Relaxed structures: amorphous SiO2/HfO2 with an oxide layer of 50% Ca and 50% Mo

Each slab has the added oxide between SiO2 below and HfO2 above. Learned potentials melted, quenched and relaxed it. DFT then relaxed only its middle, for up to 12 steps.

A slab (Ca4Hf24Mo4O112Si24), relaxed in r2SCAN:
168
Lattice="10.5 0 0 0 10.5 0 0 0 30" pbc="T T F"
O 0.84 8.941 5.306
O 9.098 7.178 5.549
O 5.346 7.885 5.625
O 3.725 9.862 5.569
O 8.989 4.465 5.811
O 6.382 10.398 5.76
O 1.665 0.791 5.873
O 8.192 1.866 5.966
O 2.261 3.598 6.037
O 4.191 5.452 6.002
O 6.791 5.821 6.026
Si 2.143 9.735 6.011
Si 9.937 8.491 6.085
Si 5.168 9.394 6.193
O 8.937 9.77 6.175
Si 8.383 5.905 6.295
Si 5.375 6.476 6.424
Si 7.77 0.373 6.474
Si 1.586 2.216 6.635
Si 9.028 3.075 6.663
O 0.037 2.566 6.841
Si 2.922 4.879 6.829
O 1.899 6.135 7.068
O 2.336 8.826 7.372
O 10.449 7.977 7.54
Si 1.474 7.513 7.848
O 5.347 9.317 7.822
O 8.534 5.994 7.921
O 2.355 1.893 8.022
O 5.153 6.781 8.021
O 7.542 0.557 8.069
O 8.458 3.424 8.161
O 3.437 4.273 8.26
Si 5.214 8.133 8.936
Si 8.52 4.809 9.031
Si 2.932 2.97 9.075
O 1.766 7.358 9.416
Si 7.16 10.188 9.413
O 6.761 8.586 9.541
O 4.068 2.12 9.769
O 9.832 5.227 9.897
O 4.219 8.19 10.123
O 6.015 0.504 10.185
O 1.954 3.576 10.225
O 7.431 4.46 10.237
O 8.441 10.344 10.421
Si 4.92 1.447 10.95
Si 1.688 7.831 10.958
O 0.824 9.228 10.975
O 0.968 1.439 11.178
Si 10.321 5.437 11.418
O 5.698 2.777 11.516
Si 7.138 3.416 11.464
O 8.243 2.229 11.621
Si 1.349 2.955 11.584
O 0.976 6.506 11.59
Si 8.43 0.62 11.825
Si 0.759 0.032 11.952
O 4.253 0.542 12.03
O 0.129 3.964 12.008
Ca 5.094 9.003 11.967
O 2.768 8.091 12.185
O 9.137 6.13 12.361
O 9.777 0.209 12.593
O 7.25 0.037 12.863
O 2.3 2.951 12.899
O 7.149 4.338 12.858
O 6.577 7.175 13.115
O 1.805 10.34 13.15
Mo 7.711 5.948 13.467
Si 2.454 8.907 13.582
O 4.01 9.033 14.14
O 1.45 8.266 14.63
Mo 7.135 0.373 14.713
O 6.49 2.062 14.709
Mo 1.907 3.155 14.744
O 1.266 4.693 15.002
O 8.065 5.876 15.171
O 8.643 0.838 15.348
O 0.694 2.079 15.276
O 7.234 9.173 15.531
O 5.322 0.268 15.665
O 3.437 2.965 15.739
Si 4.161 9.617 15.69
O 3.584 5.711 16.121
O 2.763 10.234 16.072
Hf 5.267 2.482 16.351
Hf 1.036 9.156 16.425
O 9.6 8.678 16.497
O 4.463 8.322 16.647
O 6.487 3.966 16.75
Si 8.075 8.869 16.964
Hf 7.951 5.141 17.317
Mo 3.694 6.777 17.399
Ca 9.4 1.662 17.496
O 9.504 4.069 17.488
O 1.89 7.665 17.476
O 0.702 0.269 17.564
O 7.561 7.49 17.658
O 7.86 10.16 17.95
O 5.25 1.562 18.016
O 5.194 6.306 18.23
O 2.792 5.896 19.004
O 7.801 2.178 19.069
Ca 1.007 4.168 19.087
Hf 6.483 0.687 19.303
O 2.333 2.201 19.256
O 7.643 5.518 19.25
O 2.945 9.215 19.347
Hf 1.396 0.368 19.464
Hf 6.513 7.273 19.581
Hf 1.438 7.544 19.596
O 5.965 9.197 19.634
O 10.459 6.267 19.75
O 0.328 9.097 19.756
O 10.172 1.128 20.048
O 4.764 3.936 20.446
O 4.896 0.765 20.641
O 10.049 3.845 20.639
Ca 8.97 9.416 20.743
Hf 8.741 2.335 20.826
Hf 3.578 2.363 20.8
Hf 8.915 5.476 20.849
O 4.923 7.237 20.825
Hf 3.744 5.537 20.882
Hf 4.14 9.344 20.862
O 7.817 7.38 21.137
O 7.57 0.598 21.22
O 2.456 0.424 21.316
O 2.356 4.058 21.324
O 2.367 7.36 21.329
O 7.613 3.982 21.4
O 8.831 9.215 22.95
O 3.585 2.216 22.959
O 8.833 2.228 22.951
O 3.587 5.722 22.957
O 8.837 5.713 22.95
O 3.583 9.219 22.958
O 1.059 2.221 23.145
O 6.307 2.221 23.145
O 1.062 5.721 23.15
O 6.31 5.719 23.143
O 1.057 9.221 23.144
O 6.306 9.221 23.146
Hf 2.176 0.47 23.441
Hf 7.423 0.47 23.433
Hf 2.179 3.97 23.441
Hf 7.43 3.97 23.436
Hf 2.178 7.471 23.443
Hf 7.425 7.47 23.433
Hf 4.844 2.218 24.541
Hf 10.091 2.22 24.534
Hf 4.847 5.718 24.539
Hf 10.091 5.718 24.537
Hf 4.841 9.218 24.541
Hf 10.09 9.218 24.534
O 3.55 0.469 24.913
O 8.8 0.471 24.899
O 3.555 3.971 24.911
O 8.803 3.972 24.912
O 3.553 7.471 24.914
O 8.801 7.467 24.902
O 0.74 0.469 24.963
O 5.993 0.47 24.965
O 0.744 3.968 24.965
O 5.997 3.969 24.963
O 0.742 7.471 24.966
O 5.995 7.468 24.962

A slab (Ca4Hf24Mo4O112Si24), relaxed in r2SCAN:
168
Lattice="10.5 0 0 0 10.5 0 0 0 30" pbc="T T F"
O 9.739 0.756 5.348
O 1.187 9.284 5.477
O 9.006 8.667 5.676
O 8.738 3.546 5.775
O 8.251 6.157 5.759
Si 10.173 9.781 5.934
O 2.245 6.961 6.135
O 3.973 8.956 6.077
O 6.047 0.08 6.193
Si 9.345 2.083 6.258
O 5.645 2.652 6.284
O 3.972 4.904 6.284
O 6.487 8.022 6.346
Si 2.411 8.58 6.349
Si 8.047 7.609 6.473
Si 8.325 4.835 6.696
O 3.032 2.526 6.802
Si 5.438 9.182 6.752
O 0.265 2.458 6.925
Si 4.377 3.445 6.916
Si 6.451 1.424 6.996
O 8.058 1.578 7.119
Si 2.793 5.747 7.063
O 1.712 4.614 7.535
O 6.914 4.845 7.543
Si 1.647 2.975 7.557
O 10.213 9.863 7.555
O 9.506 5.06 7.809
O 2.159 9.079 7.885
O 8.411 7.379 8.082
O 3.34 6.514 8.375
O 5.422 9.258 8.395
O 5.941 1.275 8.529
O 4.755 3.789 8.476
O 0.404 7.352 8.478
Si 0.667 8.96 8.499
Si 9.608 6.411 8.707
Si 6.05 4.673 8.924
O 1.731 2.239 8.986
Si 5.887 10.402 9.443
O 7.068 3.863 9.889
O 5.298 5.787 9.877
Si 3.642 5.986 9.885
O 0.613 9.635 9.919
O 2.782 4.622 10.188
O 9.326 5.94 10.202
O 7.297 10.114 10.245
Si 2.126 3.117 10.377
O 4.72 0.039 10.563
O 3.272 7.125 10.974
O 3.209 2.171 11.051
O 8.322 1.827 11.211
Si 7.165 3.015 11.257
Si 0.428 9.159 11.428
Si 8.132 0.217 11.533
Si 4.458 1.324 11.496
O 5.755 2.241 11.485
O 0.929 3.27 11.454
O 0.129 7.601 11.612
Si 9.524 6.42 11.747
O 9.618 10.025 11.876
O 1.917 9.226 12.085
Si 2.887 7.931 12.349
O 8.218 7.046 12.386
O 7.436 3.871 12.563
O 10.168 5.223 12.61
Si 0.53 3.89 12.928
O 7.458 0.104 12.981
O 4.083 0.865 13.024
O 4.258 8.433 13.049
Ca 6.537 5.845 13.175
O 2.228 6.875 13.401
Ca 8.28 2.149 13.83
O 1.852 4.372 13.798
O 10.341 2.869 13.94
O 4.446 4.953 13.934
Ca 8.246 8.684 13.979
O 6.328 7.801 14.446
Mo 3.019 5.621 14.616
Si 4.841 8.275 14.585
O 2.317 9.765 14.66
Mo 3.864 0.762 14.814
O 7.948 5.79 14.986
O 10.047 9.311 15.239
O 3.952 7.129 15.337
O 5.169 1.786 15.412
O 4.698 9.69 15.422
O 2.563 1.689 15.457
O 7.738 2.939 15.805
Mo 1.174 9.149 15.875
O 1.554 7.458 16.247
Ca 0.941 3.189 16.251
O 2.604 5.01 16.291
Mo 7.879 4.758 16.357
O 9.645 4.487 16.728
O 6.084 4.51 16.805
Hf 6.282 2.258 17.152
O 1.508 10.205 17.249
O 6.576 0.418 17.471
O 7.861 5.592 18.116
Hf 2.452 6.352 18.059
O 0.379 2.903 18.488
O 4.919 2.962 18.485
O 7.679 3.089 18.606
O 0.821 5.502 18.608
O 4.34 5.773 18.641
O 1.365 8.029 18.714
O 4.268 8.424 18.717
O 7.457 8.566 18.701
Hf 9.611 4.505 18.888
Hf 6.014 4.74 18.976
Hf 5.908 9.784 19.008
O 4.09 0.508 19.056
Hf 2.546 9.697 19.128
O 1.656 0.497 20.162
O 9.446 0.984 20.241
O 9.403 6.132 20.157
O 2.554 6.286 20.242
O 6.259 0.866 20.293
Hf 0.665 2.107 20.306
Hf 4.375 2.126 20.279
O 6.254 6.201 20.342
Hf 7.884 7.563 20.299
Hf 7.88 2.02 20.405
Hf 0.647 7.166 20.392
Hf 4.378 7.199 20.377
O 2.629 3.063 20.721
O 5.978 3.498 20.748
O 9.5 3.542 20.748
O 9.642 8.548 20.829
O 6.009 8.698 20.831
O 2.754 8.703 20.869
O 0.813 2.253 22.457
O 4.338 2.254 22.46
O 7.826 2.251 22.463
O 0.828 7.504 22.455
O 4.348 7.505 22.453
O 7.838 7.503 22.458
O 0.829 10.032 22.648
O 4.333 10.033 22.646
O 0.83 4.779 22.655
O 4.335 4.78 22.656
O 7.831 4.782 22.661
O 7.831 10.033 22.655
Hf 2.58 3.673 22.94
Hf 6.083 3.667 22.949
Hf 9.577 3.667 22.946
Hf 2.582 8.922 22.933
Hf 6.084 8.918 22.937
Hf 9.579 8.918 22.939
Hf 0.825 1.005 24.04
Hf 4.33 1.004 24.041
Hf 7.828 1.004 24.048
Hf 0.834 6.256 24.041
Hf 4.338 6.258 24.041
Hf 7.836 6.258 24.048
O 2.572 2.303 24.407
O 6.077 2.301 24.426
O 9.571 2.301 24.424
O 2.589 7.556 24.404
O 6.088 7.555 24.416
O 9.584 7.554 24.418
O 2.584 5.117 24.464
O 6.083 5.113 24.472
O 9.587 5.111 24.47
O 2.579 10.364 24.458
O 6.075 10.358 24.464
O 9.58 10.358 24.466

A slab (Ca4Hf24Mo4O112Si24), relaxed in r2SCAN:
168
Lattice="10.5 0 0 0 10.5 0 0 0 30" pbc="T T F"
O 8.508 2.124 5.513
O 8 7.351 5.524
O 0.157 7.94 5.48
O 2.84 7.321 5.563
O 0.565 1.267 5.667
O 5.411 6.386 5.728
O 2.162 9.77 5.677
O 5.884 2.443 5.752
O 3.276 1.653 5.884
O 7.429 4.682 5.881
O 9.048 9.944 5.878
Si 9.534 1 6.146
Si 1.643 8.293 6.06
Si 9.2 8.319 6.13
Si 7.337 3.072 6.186
Si 6.974 6.236 6.199
Si 1.981 0.748 6.293
Si 3.934 6.487 6.422
O 3.195 5.057 6.647
Si 4.66 1.943 6.702
O 4.979 0.571 7.518
O 9.583 1.3 7.749
O 9.196 7.953 7.732
O 1.437 8.235 7.657
O 7.467 2.858 7.794
O 4.41 3.12 7.791
O 7.012 6.582 7.801
O 1.915 0.639 7.938
Si 3.121 4.091 7.935
O 4.149 7.168 7.864
O 1.792 3.168 8.067
O 7.395 0.229 8.364
Si 8.22 1.629 8.552
Si 5.835 0.018 8.771
Si 8.152 7.243 8.761
Si 1.863 1.843 9.03
O 5.384 9.013 9.124
O 3.175 4.917 9.301
Si 4.316 7.817 9.321
Si 1.424 8.282 9.257
O 8.668 5.992 9.658
O 2.946 8.549 9.765
O 0.948 6.87 9.896
O 7.706 8.348 9.854
O 3.174 1.859 9.999
O 8.485 2.143 10.041
O 0.486 9.416 9.971
O 5.748 0.939 10.095
O 0.637 1.834 10.064
O 4.637 6.633 10.443
Si 3.66 5.337 10.778
Si 8.636 5.738 11.255
Si 3.575 2.379 11.49
O 4.17 3.913 11.467
Si 0.996 6.572 11.531
Si 7.693 8.585 11.468
Si 8.348 2.688 11.557
O 7.993 4.283 11.616
Si 0.165 9.362 11.58
Si 6.034 0.743 11.685
Si 0.685 1.782 11.662
O 2.386 5.744 11.696
O 10.153 5.699 11.79
O 9.077 9.326 11.851
O 6.512 9.667 11.861
O 7.779 6.979 11.993
O 0.719 0.258 12.236
O 4.588 1.344 12.238
O 7.194 1.762 12.203
O 9.839 2.473 12.246
O 0.902 8.063 12.184
O 2.078 2.454 12.267
O 4.335 6.05 13.822
O 1.105 5.991 13.986
Ca 2.772 4.511 14.31
O 6.069 8.053 14.263
Ca 7.417 6.194 14.472
O 2.871 8.251 14.514
Ca 0.7 1.433 14.666
O 9.256 7.529 14.677
Mo 4.513 7.484 14.884
O 6.472 4.257 14.957
O 6.296 1.556 15.244
O 9.309 4.956 15.235
Mo 10.487 6.447 15.273
O 1.371 3.372 15.676
O 0.348 10.066 15.68
O 2.539 0.825 15.755
O 4.015 3.444 15.804
O 9.352 1.988 15.948
Mo 5.771 3.057 16.04
O 4.387 9.32 16.023
Hf 2.261 9.352 16.177
O 1.063 7.617 16.26
O 7.711 9.983 16.254
O 4.805 6.694 16.453
Hf 10.193 3.642 16.722
Hf 5.815 10.434 16.678
Hf 9.366 0.147 16.903
O 0.154 5.694 17.113
Hf 2.806 2.123 17.238
O 4.819 1.579 17.25
O 6.403 3.563 17.676
O 0.673 2.112 17.892
O 10.086 9.044 18.056
O 2.327 8.669 18.179
O 6 9.236 18.28
O 2.824 3.918 18.408
Hf 0.672 7.311 18.379
O 9.488 3.946 18.633
O 2.908 0.792 18.717
Ca 5.515 7.035 18.686
O 8.888 0.67 18.925
O 9.441 6.976 19.409
O 6.986 5.406 19.518
O 6.167 1.409 19.615
Hf 10.2 2.169 19.642
Hf 6.185 3.381 19.729
O 1.375 5.828 19.669
O 3.941 5.948 19.887
Hf 2.449 9.855 19.913
Mo 2.731 4.7 20.002
Hf 8.858 5.219 20.024
Hf 9.627 9.508 19.96
Hf 6.092 10.053 20.07
O 0.641 0.479 20.216
O 0.899 8.478 20.419
O 4.314 3.426 20.526
O 7.753 8.944 20.512
O 4.333 9.053 20.452
O 8.052 3.21 20.558
O 1.038 3.364 20.555
O 2.606 4.669 22.155
O 6.104 4.675 22.152
O 9.605 4.67 22.15
O 2.607 9.917 22.154
O 6.105 9.925 22.15
O 9.602 9.92 22.151
O 2.604 2.14 22.346
O 6.104 2.147 22.345
O 9.605 2.143 22.347
O 2.604 7.39 22.348
O 9.605 7.393 22.341
O 6.104 7.397 22.351
Hf 0.856 3.257 22.636
Hf 4.353 3.26 22.636
Hf 7.855 3.261 22.633
Hf 0.855 8.506 22.633
Hf 4.353 8.509 22.638
Hf 7.855 8.511 22.634
Hf 2.604 0.67 23.738
Hf 6.104 0.674 23.735
Hf 9.603 0.672 23.736
Hf 2.604 5.92 23.74
Hf 6.104 5.924 23.739
Hf 9.604 5.923 23.733
O 0.854 4.627 24.107
O 4.355 4.628 24.111
O 7.855 4.629 24.107
O 0.853 9.876 24.105
O 4.355 9.878 24.111
O 7.854 9.879 24.109
O 0.854 1.818 24.165
O 4.353 1.82 24.162
O 7.853 1.821 24.16
O 0.851 7.069 24.162
O 4.352 7.07 24.166
O 7.857 7.071 24.161

A slab (Ca4Hf24Mo4O112Si24), relaxed in r2SCAN:
168
Lattice="10.5 0 0 0 10.5 0 0 0 30" pbc="T T F"
O 2.934 7.616 5.228
O 2.021 5.082 5.382
O 2.283 10.496 5.596
O 10.009 3.853 5.747
O 4.697 5.555 5.786
Si 3.159 6.142 5.912
O 1.854 2.555 6.002
O 7.084 4.106 6.003
Si 2.674 8.983 6.11
Si 1.091 3.98 6.18
O 6.705 0.15 6.361
Si 2.622 1.268 6.58
O 4.266 1.364 6.568
Si 8.585 3.684 6.593
O 9.384 10.019 6.557
Si 6.032 5.204 6.676
O 4.204 9.258 6.688
O 8.49 2.088 6.937
O 6.965 6.523 6.93
O 1.292 8.655 6.942
Si 5.177 0.056 6.967
Si 8.154 0.487 7.088
O 9.471 7.399 7.16
Si 10.236 8.835 7.353
O 2.877 6.383 7.499
O 1.141 4.42 7.746
O 8.774 4.814 7.774
Si 8.352 6.4 7.792
O 2.164 1.002 8.14
O 5.543 4.683 8.15
O 5.476 10.496 8.53
Si 2.068 5.465 8.563
O 8.065 0.122 8.666
O 10.206 9.215 8.933
O 8.044 6.807 9.307
O 3.213 4.673 9.411
O 1.101 6.394 9.442
Si 4.848 4.774 9.639
Si 2.29 1.249 9.793
Si 9.071 10.035 9.755
Si 5.042 0.235 10.018
O 3.87 1.339 10.101
O 5.077 6.303 10.236
O 1.691 2.597 10.534
O 1.672 10.441 10.564
O 9.508 0.76 10.739
O 4.455 9.375 10.696
O 6.366 0.676 10.796
O 5.361 3.768 10.777
Si 8.393 7.306 10.788
O 8.53 8.916 10.779
Si 0.798 6.478 11.027
O 9.708 6.53 11.312
O 1.369 7.905 11.539
O 1.486 5.143 11.646
Si 5.619 6.598 11.717
Si 1.998 3.588 11.824
O 7.151 7.073 11.763
Si 1.478 9.482 11.865
Si 9.417 0.569 12.349
Si 4.325 9.221 12.309
Si 6.454 0.807 12.408
O 3.507 3.482 12.421
Si 5.178 3.67 12.612
O 4.715 7.665 12.579
O 6.214 2.355 12.726
O 5.611 5.303 12.679
O 0.152 9.999 12.724
O 7.902 0.176 12.808
O 2.81 9.583 12.799
O 5.296 10.311 12.994
O 1.219 3.097 13.161
O 9.683 1.791 13.335
O 9.006 4.579 13.68
Mo 10.119 3.474 14.291
O 5.073 3.719 14.379
Ca 5.497 6.1 14.812
Ca 2.932 3.421 14.911
O 3.239 5.913 15.042
O 6.273 8.245 14.951
Ca 10.428 0.434 15.251
O 0.819 4.38 15.302
O 6.283 0.625 15.359
O 8.686 9.619 15.618
O 9.454 2.629 15.77
Mo 6.952 9.583 15.842
O 1.559 1.878 16.219
Ca 6.303 2.78 16.157
O 1.048 7.182 16.223
O 6.869 5.293 16.42
Mo 2.549 6.346 16.615
O 0.887 9.816 16.857
O 9.623 5.023 17.014
O 2.561 4.555 17.243
O 3.848 7.435 17.197
Hf 0.524 3.485 17.345
O 4.335 2.267 17.552
O 6.569 9.318 17.601
Hf 2.174 0.613 17.703
Mo 8.061 5.471 17.725
O 8.901 7.386 17.739
O 3.873 10.088 17.855
O 6.95 1.589 18.004
Hf 0.257 8.227 18.008
O 7.833 3.953 18.555
O 1.855 6.926 18.578
O 9.953 2.272 18.708
Hf 5.272 0.758 18.844
O 1.961 2.344 18.777
Hf 3.704 3.642 18.981
O 0.655 4.575 19.022
O 9.473 9.587 19.033
O 4.718 5.303 19.149
Hf 3.435 8.361 19.132
O 7.277 6.426 19.203
Hf 7.715 8.55 19.176
O 1.687 9.516 19.173
Hf 8.157 1.945 19.527
O 5.355 8.143 19.77
O 6.903 10.498 19.974
O 4.956 2.436 20.053
O 0.05 7.654 20.201
Hf 1.027 5.944 20.444
Hf 0.739 2.79 20.489
O 4.231 10.338 20.5
Hf 5.753 6.292 20.579
O 2.452 4.109 20.706
Hf 0.273 9.781 20.735
O 2.926 7.282 20.845
O 1.558 0.855 20.982
O 9.399 0.901 20.956
O 7.554 3.195 21.019
O 7.51 8.192 21.11
O 10.106 4.291 21.218
Hf 5.806 9.501 21.667
O 4.834 4.794 21.829
Hf 5.775 2.834 21.942
O 7.199 5.888 22.099
O 6.473 1.031 22.347
O 5.212 7.489 22.381
O 1.684 9.298 22.379
O 1.32 2.653 22.505
O 1.538 5.913 22.519
O 9.695 9.273 22.503
Hf 2.896 0.661 22.641
Hf 8.502 0.518 22.794
O 3.944 2.48 22.794
Hf 2.839 4.274 22.819
Hf 8.535 4.341 22.759
O 9.581 6.131 22.757
Hf 3.127 7.698 22.828
O 9.19 2.437 22.998
O 4.123 9.622 23.066
Hf 8.198 7.641 23.164
O 7.195 9.434 23.162
O 6.626 3.854 23.539
Hf 5.752 5.718 23.618
O 3.757 5.864 23.879
Hf 0.503 9.371 24.092
Hf 0.327 2.486 24.199
Hf 0.442 6.024 24.218
O 1.715 0.703 24.304
O 9.711 0.521 24.486
O 1.708 4.128 24.527
O 9.731 4.312 24.539
O 1.796 7.749 24.458
O 7.028 6.844 24.569
O 9.769 7.781 24.643

A slab (Ca4Hf24Mo4O112Si24), relaxed in r2SCAN:
168
Lattice="10.5 0 0 0 10.5 0 0 0 30" pbc="T T F"
O 0.076 7.246 5.249
O 2.615 6.814 5.425
O 3.907 4.44 5.829
O 7.717 6.801 5.778
O 5.443 2.107 5.916
O 1.752 9.341 5.891
O 6.523 4.466 5.966
Si 1.427 7.761 6
O 3.986 0.092 6.075
O 5.176 6.732 6.067
Si 9.23 7.217 6.178
Si 3.738 6.014 6.257
O 6.92 10.473 6.261
Si 5.208 3.607 6.392
O 9.103 8.836 6.364
Si 6.545 5.991 6.534
Si 5.449 0.635 6.595
Si 2.524 10.424 6.822
O 1.488 1.186 7.048
Si 8.323 10.082 7.032
O 9.348 0.839 7.234
O 9.539 5.99 7.222
O 10.342 3.313 7.262
O 1.266 7.563 7.617
Si 0.108 1.765 7.743
O 3.376 6.123 7.842
O 5.057 3.62 8.009
Si 10.142 4.735 8.043
O 5.37 0.556 8.214
O 6.45 5.825 8.185
O 2.964 9.984 8.341
O 7.96 9.428 8.458
Si 2.001 6.512 8.613
O 1.083 5.178 8.653
Si 5.653 4.68 9.072
Si 4.172 0.146 9.22
O 9.135 4.474 9.287
O 0.209 1.8 9.382
O 3.635 1.504 9.918
O 6.617 3.826 10.059
O 4.512 5.23 10.09
O 2.272 7.137 10.059
Si 8.214 9.492 10.051
O 4.789 9.677 10.329
O 7.936 0.566 10.408
O 9.737 9.003 10.472
Si 9.545 4.854 10.811
Si 0.32 2.275 10.944
O 9.805 6.422 10.864
O 0.328 3.897 11.129
O 7.266 8.662 11.081
Si 3.227 1.815 11.445
O 1.641 1.642 11.611
Si 6.902 3.879 11.644
Si 4.208 4.832 11.638
Si 9.97 7.842 11.627
Si 2.432 7.305 11.672
O 3.626 3.325 11.82
Si 8.138 1.177 11.884
O 9.608 1.793 11.897
O 8.347 4.537 11.86
Si 4.478 9.645 11.917
O 3.329 8.57 12.085
O 6.979 2.324 12.2
O 3.172 5.936 12.184
O 0.97 7.709 12.239
O 4.011 0.688 12.356
O 5.691 4.698 12.369
O 8.919 8.116 12.813
Si 7.428 8.919 12.771
O 5.73 9.366 12.855
O 7.914 0.032 13.005
Ca 5.756 1.359 14.104
O 7.135 8.308 14.384
O 2.64 7.363 14.521
O 3.756 2.267 14.788
O 0.925 1.556 15.102
O 7.581 2.404 15.078
Mo 2.243 2.525 15.683
O 1.722 4.191 15.834
O 5.884 10.364 15.892
Mo 1.835 7.777 15.974
Mo 7.032 8.996 16.037
O 0.174 7.149 16.054
O 1.99 9.572 16.283
O 8.329 4.667 16.524
O 8.586 9.592 16.535
Mo 7.826 3.012 16.698
Ca 0.136 0.23 16.988
Ca 0.092 5.074 17.168
O 6.303 7.923 17.218
O 2.54 1.852 17.337
O 9.344 2.197 17.34
Ca 3.962 10.37 17.265
O 6.203 2.641 17.401
O 2.669 7.038 17.374
O 0.691 1.05 19.113
O 4.306 1.078 19.116
O 0.743 3.61 19.106
O 0.617 6.305 19.083
O 0.691 8.841 19.133
O 4.151 8.942 19.06
O 7.728 1.127 19.25
O 7.861 3.619 19.178
O 7.849 6.376 19.153
O 4.202 3.576 19.288
O 4.343 6.44 19.271
O 7.837 8.857 19.306
Hf 2.527 7.485 19.43
Hf 2.504 2.309 19.481
Hf 5.992 2.313 19.509
Hf 6.099 7.514 19.461
Hf 9.484 2.248 19.55
Hf 9.499 7.557 19.651
Hf 0.747 4.916 20.705
Hf 4.29 4.981 20.71
Hf 7.796 4.953 20.7
Hf 0.764 10.168 20.703
Hf 4.248 10.174 20.706
Hf 7.728 10.239 20.746
O 2.506 0.825 20.881
O 2.469 6.047 20.863
O 6.09 6.071 20.94
O 5.957 0.822 20.983
O 9.522 0.799 20.993
O 6.048 3.562 21.139
O 9.526 6.086 21.052
O 2.5 8.778 21.122
O 5.942 8.773 21.104
O 2.426 3.53 21.158
O 9.548 3.536 21.162
O 9.57 8.795 21.224
O 0.764 4.686 22.833
O 4.247 4.686 22.834
O 7.757 4.68 22.831
O 7.757 9.934 22.85
O 0.76 9.938 22.852
O 4.251 9.938 22.852
O 0.759 2.156 23.045
O 4.259 2.157 23.045
O 7.758 2.151 23.036
O 0.761 7.41 23.035
O 4.257 7.411 23.035
O 7.759 7.406 23.028
Hf 2.508 3.274 23.323
Hf 6.009 3.268 23.319
Hf 9.509 3.267 23.319
Hf 2.509 8.53 23.332
Hf 6.009 8.524 23.327
Hf 9.51 8.524 23.328
Hf 0.758 0.687 24.439
Hf 4.258 0.687 24.439
Hf 7.759 0.685 24.435
Hf 0.761 5.934 24.419
Hf 4.257 5.935 24.42
Hf 7.759 5.932 24.415
O 2.507 4.641 24.798
O 6.007 4.639 24.785
O 9.51 4.636 24.787
O 6.011 7.079 24.846
O 9.507 7.077 24.845
O 2.508 9.891 24.815
O 6.009 9.889 24.805
O 9.508 9.886 24.807
O 2.509 1.836 24.858
O 6.012 1.833 24.857
O 9.505 1.832 24.857
O 2.509 7.084 24.851
